Relaxed structures: Zr3Ru4Ga

In Zr3Ru4Ga, a fraction x of the Zr atoms was replaced by Ta. Every composition used one cell of 16 atoms with 6 of these sites, and the atoms and the lattice relaxed.

Zr3Ru4Ga (C2/m), relaxed in r2SCAN:
{"group": "C2/m", "cell": {"a": 7.833, "b": 4.523, "c": 7.826, "beta": 109.53}, "sites": [["Ga", "2d", 0, 0.5, 0.5], ["Ru", "4i", 0.1235, 0, 0.3705], ["Ru", "4i", 0.1245, 0.5, 0.8734], ["Zr", "2a", 0, 0, 0], ["Zr", "4i", 0.2442, 0, 0.7326]]}

Zr3Ru4Ga (C2/m), relaxed in PBEsol:
{"group": "C2/m", "cell": {"a": 7.776, "b": 4.49, "c": 7.774, "beta": 109.51}, "sites": [["Ga", "2d", 0, 0.5, 0.5], ["Ru", "4i", 0.1235, 0, 0.3705], ["Ru", "4i", 0.1246, 0.5, 0.8738], ["Zr", "2a", 0, 0, 0], ["Zr", "4i", 0.2445, 0, 0.7334]]}

Zr5TaRu8Ga2 (P2/m), relaxed in PBEsol:
{"group": "P2/m", "cell": {"a": 7.747, "b": 4.471, "c": 7.755, "beta": 109.42}, "sites": [["Ga", "1f", 0, 0.5, 0.5], ["Ga", "1g", 0.5, 0, 0.5], ["Ru", "2m", 0.1205, 0, 0.3645], ["Ru", "2m", 0.3685, 0, 0.1214], ["Ru", "2n", 0.1215, 0.5, 0.8789], ["Ru", "2n", 0.3758, 0.5, 0.6298], ["Ta", "1a", 0, 0, 0], ["Zr", "1e", 0.5, 0.5, 0], ["Zr", "2m", 0.2443, 0, 0.7344], ["Zr", "2n", 0.2544, 0.5, 0.2645]]}

ZrTa2Ru4Ga (C2/m), relaxed in r2SCAN:
{"group": "C2/m", "cell": {"a": 7.658, "b": 4.421, "c": 7.756, "beta": 109.2}, "sites": [["Ga", "2d", 0, 0.5, 0.5], ["Ru", "4i", 0.1225, 0.5, 0.8675], ["Ru", "4i", 0.126, 0, 0.3783], ["Ta", "4i", 0.2456, 0, 0.7365], ["Zr", "2a", 0, 0, 0]]}

ZrTa2Ru4Ga (started in C2/m), relaxed in PBEsol:
{"group": "R-3m", "cell": {"a": 4.4, "c": 21.836}, "sites": [["Ga", "3b", 0, 0, 0.5], ["Ru", "6c", 0, 0, 0.126], ["Ru", "6c", 0, 0, 0.3772], ["Ta", "6c", 0, 0, 0.2459], ["Zr", "3a", 0, 0, 0]]}

ZrTa5Ru8Ga2 (P2/m), relaxed in PBEsol:
{"group": "P2/m", "cell": {"a": 7.594, "b": 4.382, "c": 7.678, "beta": 109.24}, "sites": [["Ga", "1f", 0, 0.5, 0.5], ["Ga", "1g", 0.5, 0, 0.5], ["Ru", "2m", 0.1247, 0, 0.377], ["Ru", "2m", 0.3742, 0, 0.1324], ["Ru", "2n", 0.1201, 0.5, 0.8689], ["Ru", "2n", 0.3728, 0.5, 0.6209], ["Ta", "1a", 0, 0, 0], ["Ta", "2m", 0.245, 0, 0.7407], ["Ta", "2n", 0.2506, 0.5, 0.2579], ["Zr", "1e", 0.5, 0.5, 0]]}

Ta3Ru4Ga (C2/m), relaxed in r2SCAN:
{"group": "C2/m", "cell": {"a": 7.704, "b": 4.331, "c": 7.798, "beta": 111.49}, "sites": [["Ga", "2d", 0, 0.5, 0.5], ["Ru", "4i", 0.1216, 0, 0.377], ["Ru", "4i", 0.129, 0.5, 0.8676], ["Ta", "2a", 0, 0, 0], ["Ta", "4i", 0.2472, 0.5, 0.2556]]}

Ta3Ru4Ga (C2/m), relaxed in PBEsol:
{"group": "C2/m", "cell": {"a": 7.676, "b": 4.313, "c": 7.754, "beta": 111.51}, "sites": [["Ga", "2d", 0, 0.5, 0.5], ["Ru", "4i", 0.1219, 0, 0.377], ["Ru", "4i", 0.1284, 0.5, 0.8686], ["Ta", "2a", 0, 0, 0], ["Ta", "4i", 0.2477, 0.5, 0.255]]}
